Relaxed point defects in ZnInGaO4 (R3m)

Each is one defect in a periodic cell, named by the atoms that it adds and removes. Nearby atoms may have rearranged, and its site needn't be the most stable one. Unless it was free, the lattice is the bulk crystal's, which may come from another functional.

Co in place of one Zn atom (CoGa9In9O36Zn8, charge +1, atomic moments summing to 3.9 μB), loosely relaxed in r2SCAN:
63
Lattice="-4.9658 -8.601 0 4.9658 -8.601 0 -1.6553 -4.7783 8.588" pbc="T T T"
Zn -3.306 -5.731 0.013
Zn -1.656 -2.875 0.013
Co -4.94 -8.621 0.081
O -0.032 -15.364 0.52
O -1.659 -12.418 0.55
O -0.008 -9.558 0.55
O -3.347 -9.532 0.499
O 3.353 -9.493 0.517
O 1.643 -6.683 0.548
O 1.645 -12.419 0.553
O -1.655 -6.689 0.553
O -0.001 -3.823 0.553
O 0.009 -17.208 2.401
O -1.64 -14.34 2.47
O 1.639 -14.341 2.462
Ga -1.652 -12.422 2.518
Ga 1.656 -12.423 2.529
O -3.311 -11.45 2.482
O 0.006 -11.471 2.518
O 3.308 -11.449 2.46
Ga 0.001 -9.56 2.518
O -1.669 -8.608 2.483
O 1.668 -8.611 2.47
Ga -1.657 -6.687 2.523
Ga 1.655 -6.689 2.512
O -0.002 -5.732 2.511
Ga -0.002 -3.821 2.523
Ga -0.003 -15.291 2.556
Ga -3.304 -9.559 2.561
Ga 3.309 -9.554 2.556
O -1.632 -18.153 4.481
O -3.301 -15.297 4.456
O 0.007 -15.316 4.481
O -4.989 -12.419 4.48
O -1.667 -12.43 4.463
O 1.69 -12.444 4.487
O -3.335 -9.542 4.487
O 0 -9.543 4.464
O -1.671 -6.671 4.48
In -1.659 -14.336 5.54
In -0.003 -11.466 5.525
In 1.655 -8.597 5.542
In 0.008 -5.739 5.528
In -0.004 -17.201 5.604
In 1.651 -14.338 5.578
In -3.315 -11.467 5.55
In 3.311 -11.463 5.58
In -1.658 -8.597 5.551
O -1.668 -16.238 6.611
O -3.322 -13.381 6.597
O -0.006 -13.374 6.6
O -4.971 -10.52 6.637
O -1.659 -10.51 6.594
O 1.648 -10.509 6.601
O -3.307 -7.636 6.636
O -0.004 -7.633 6.599
O -1.642 -4.788 6.732
Zn -1.66 -16.245 8.575
Zn -3.286 -13.359 8.557
Zn -0.03 -13.359 8.566
Zn -1.663 -10.509 8.562
Zn 1.624 -10.5 8.568
Zn -0.006 -7.675 8.559

Co in place of one Zn atom (CoGa9In9O36Zn8, charge +3, atomic moments summing to 3.8 μB), loosely relaxed in r2SCAN:
63
Lattice="-4.9658 -8.601 0 4.9658 -8.601 0 -1.6553 -4.7783 8.588" pbc="T T T"
Zn -3.258 -5.714 0.019
Zn -1.647 -2.922 0.02
Co -0.006 -17.198 0.131
O -0.005 -15.394 0.441
O 3.398 -9.499 0.438
O -3.394 -9.506 0.479
O 1.637 -6.679 0.537
O -1.657 -12.404 0.552
O 1.638 -12.414 0.559
O -0.02 -9.565 0.553
O -1.634 -6.686 0.558
O 0.006 -3.845 0.557
O -0.006 -17.2 2.219
O -1.618 -14.351 2.398
O 1.627 -14.351 2.425
O 3.31 -11.435 2.421
O 1.688 -8.625 2.396
Ga -1.647 -12.422 2.516
Ga 1.655 -12.423 2.536
O -3.321 -11.444 2.464
Ga 0.002 -9.563 2.517
O -1.681 -8.603 2.471
Ga -1.649 -6.679 2.533
Ga 1.66 -6.692 2.502
Ga -0.007 -3.833 2.533
Ga -0.002 -15.271 2.59
O 0.014 -11.475 2.565
Ga -3.292 -9.567 2.589
Ga 3.291 -9.565 2.592
O 0.004 -5.736 2.554
O -3.268 -15.317 4.437
O -1.607 -18.127 4.475
O -0.001 -15.352 4.474
O -1.681 -12.453 4.457
O 1.732 -12.468 4.513
O -5.023 -12.425 4.509
O -3.373 -9.522 4.483
O 0.013 -9.518 4.459
O -1.683 -6.638 4.511
In -0.006 -11.465 5.497
In 0.045 -5.76 5.496
In 1.622 -14.357 5.584
In -1.666 -14.342 5.562
In -3.321 -11.473 5.556
In 3.314 -11.428 5.584
In -1.656 -8.589 5.556
In 1.656 -8.587 5.565
In -0.006 -17.2 5.664
O -1.67 -16.236 6.62
O -3.342 -13.389 6.606
O 0.002 -13.376 6.604
O -4.976 -10.531 6.648
O -1.661 -10.509 6.566
O 1.654 -10.516 6.604
O -3.301 -7.626 6.649
O -0.008 -7.613 6.61
O -1.655 -4.782 6.938
Zn -1.657 -10.512 8.533
Zn -1.66 -16.243 8.576
Zn -3.283 -13.349 8.563
Zn -0.057 -13.35 8.573
Zn 1.601 -10.478 8.572
Zn -0.013 -7.683 8.568

Co in place of one Zn atom (CoGa9In9O36Zn8, charge -1), loosely relaxed in r2SCAN:
63
Lattice="-4.9658 -8.601 0 4.9658 -8.601 0 -1.6553 -4.7783 8.588" pbc="T T T"
Zn 1.619 -14.344 0.034
Zn 3.309 -11.425 0.034
Co -4.882 -8.631 0.25
O -0.09 -15.302 0.521
O -3.23 -9.611 0.526
O 3.293 -9.468 0.524
O -1.646 -12.429 0.566
O 1.648 -12.412 0.559
O 0.012 -9.557 0.564
O -1.672 -6.692 0.569
O 1.616 -6.663 0.558
O -0.002 -3.807 0.569
O 0.061 -17.223 2.223
Ga -0.01 -15.273 2.52
O -1.668 -14.338 2.539
O 1.641 -14.331 2.46
Ga -1.646 -12.428 2.524
Ga 1.663 -12.419 2.542
O -3.312 -11.487 2.539
O 0.012 -11.47 2.538
O 3.309 -11.447 2.462
Ga -3.251 -9.59 2.53
Ga 0.013 -9.556 2.522
Ga 3.303 -9.545 2.517
O -1.639 -8.585 2.529
O 1.657 -8.581 2.535
Ga 1.631 -6.67 2.533
O -0.019 -5.72 2.513
Ga -1.663 -6.674 2.555
Ga -0.012 -3.82 2.555
O -1.59 -18.148 4.454
O -3.332 -15.273 4.487
O 0.03 -15.342 4.457
O 1.71 -12.451 4.514
O -5.001 -12.434 4.52
O -1.648 -12.419 4.473
O 0.001 -9.558 4.469
O -3.341 -9.534 4.462
O -1.662 -6.648 4.519
In -1.647 -14.337 5.515
In -3.309 -11.467 5.544
In 0.003 -11.466 5.536
In -1.653 -8.596 5.545
In 1.667 -8.598 5.509
In 0.01 -17.201 5.623
In 0 -5.729 5.647
In 1.682 -14.329 5.657
In 3.324 -11.486 5.654
O -1.665 -16.236 6.606
O -3.277 -13.368 6.611
O -0.012 -13.376 6.598
O -4.948 -10.51 6.647
O -1.661 -10.504 6.603
O 1.65 -10.492 6.591
O -3.297 -7.653 6.648
O 0.011 -7.675 6.606
O -1.606 -4.798 6.861
Zn -1.653 -16.245 8.576
Zn -3.274 -13.358 8.565
Zn -0.021 -13.34 8.566
Zn -1.699 -10.487 8.574
Zn 1.607 -10.504 8.557
Zn 0.003 -7.693 8.557

Co in place of one Zn atom (CoGa9In9O36Zn8, atomic moments summing to 2.9 μB), loosely relaxed in r2SCAN:
63
Lattice="-4.9658 -8.601 0 4.9658 -8.601 0 -1.6553 -4.7783 8.588" pbc="T T T"
Co 0 -17.203 0.06
O -3.292 -9.568 0.548
O 3.291 -9.563 0.549
O 1.655 -6.691 0.549
O -0.006 -15.272 0.55
O -1.658 -12.426 0.553
O 1.652 -12.423 0.552
O -0.001 -9.555 0.553
O -1.653 -6.693 0.555
O 0.002 -3.825 0.554
O 0.001 -17.202 2.408
Ga 0.001 -15.282 2.52
O -1.657 -14.335 2.514
O 1.659 -14.332 2.5
Ga -1.656 -12.423 2.519
Ga 1.656 -12.423 2.523
O -3.312 -11.47 2.515
O 0.002 -11.468 2.504
O 3.311 -11.471 2.499
Ga -3.305 -9.559 2.518
Ga 0 -9.555 2.519
Ga 3.305 -9.56 2.52
O -1.654 -8.597 2.514
O 1.655 -8.599 2.513
Ga -1.654 -6.687 2.526
Ga 1.654 -6.688 2.521
O 0.001 -5.734 2.503
Ga -0.001 -3.825 2.525
O -1.641 -18.152 4.466
O -3.319 -15.286 4.474
O 0.003 -15.308 4.466
O -4.976 -12.426 4.48
O -1.656 -12.419 4.47
O 1.658 -12.425 4.478
O -0.003 -9.558 4.469
O -3.33 -9.545 4.466
O -1.658 -6.68 4.48
In -1.66 -14.334 5.532
In -3.316 -11.463 5.537
In -0.005 -11.463 5.544
In -1.659 -8.599 5.536
In 1.652 -8.597 5.532
In -0.006 -17.2 5.569
In 1.654 -14.332 5.562
In 3.309 -11.467 5.563
In -0.006 -5.73 5.568
O -1.666 -16.24 6.608
O -3.309 -13.371 6.602
O -0.011 -13.377 6.599
O -4.967 -10.51 6.614
O -1.665 -10.506 6.602
O 1.649 -10.502 6.6
O -3.312 -7.646 6.613
O -0.005 -7.649 6.603
O -1.662 -4.774 6.641
Zn -1.658 -16.247 8.579
Zn -3.306 -13.377 8.567
Zn -0.004 -13.379 8.568
Zn -4.962 -10.514 8.584
Zn -1.657 -10.513 8.573
Zn 1.651 -10.512 8.569
Zn -3.309 -7.65 8.583
Zn -0.002 -7.653 8.568

Co in place of one Zn atom (CoGa9In9O36Zn8, charge +2, atomic moments summing to 4.8 μB), loosely relaxed in r2SCAN:
63
Lattice="-4.9658 -8.601 0 4.9658 -8.601 0 -1.6553 -4.7783 8.588" pbc="T T T"
Co -4.964 -8.602 0.018
Zn -3.279 -5.721 0.014
Zn -1.652 -2.901 0.014
O -0.012 -15.416 0.47
O -3.411 -9.497 0.488
O 3.412 -9.482 0.469
O 1.641 -6.682 0.547
O -1.661 -12.412 0.551
O 1.643 -12.417 0.556
O -0.015 -9.559 0.551
O -1.646 -6.689 0.554
O 0.003 -3.834 0.553
O 0.001 -17.203 2.404
O 1.623 -14.352 2.435
O -1.618 -14.35 2.424
O 3.31 -11.431 2.434
O 1.686 -8.626 2.424
Ga -1.65 -12.422 2.521
Ga 1.654 -12.422 2.526
O 0.007 -11.471 2.536
O -3.311 -11.436 2.462
Ga 0.001 -9.561 2.521
O -1.682 -8.615 2.466
Ga -1.656 -6.69 2.521
Ga 1.663 -6.694 2.508
O 0.002 -5.735 2.532
Ga 0 -3.822 2.52
Ga -0.002 -15.299 2.594
Ga -3.314 -9.554 2.599
Ga 3.316 -9.55 2.593
O -3.278 -15.31 4.445
O -1.633 -18.139 4.497
O -0.005 -15.321 4.498
O 1.707 -12.454 4.486
O -4.999 -12.415 4.482
O -1.675 -12.445 4.464
O -3.341 -9.539 4.509
O 0.009 -9.528 4.465
O -1.68 -6.664 4.482
In -0.002 -11.467 5.512
In 0.026 -5.749 5.485
In -0.002 -17.201 5.637
In -1.664 -14.337 5.568
In 1.633 -14.348 5.562
In -3.318 -11.471 5.563
In 3.311 -11.442 5.562
In -1.656 -8.592 5.563
In 1.653 -8.592 5.569
O -1.669 -16.237 6.625
O -3.342 -13.388 6.606
O 0.006 -13.372 6.611
O -4.98 -10.531 6.645
O -1.653 -10.513 6.585
O 1.653 -10.521 6.612
O -3.302 -7.623 6.645
O -0.008 -7.612 6.609
O -1.645 -4.785 6.762
Zn -1.662 -16.244 8.584
Zn -3.289 -13.357 8.566
Zn -0.044 -13.352 8.576
Zn -1.657 -10.513 8.55
Zn 1.609 -10.489 8.576
Zn -0.01 -7.675 8.569
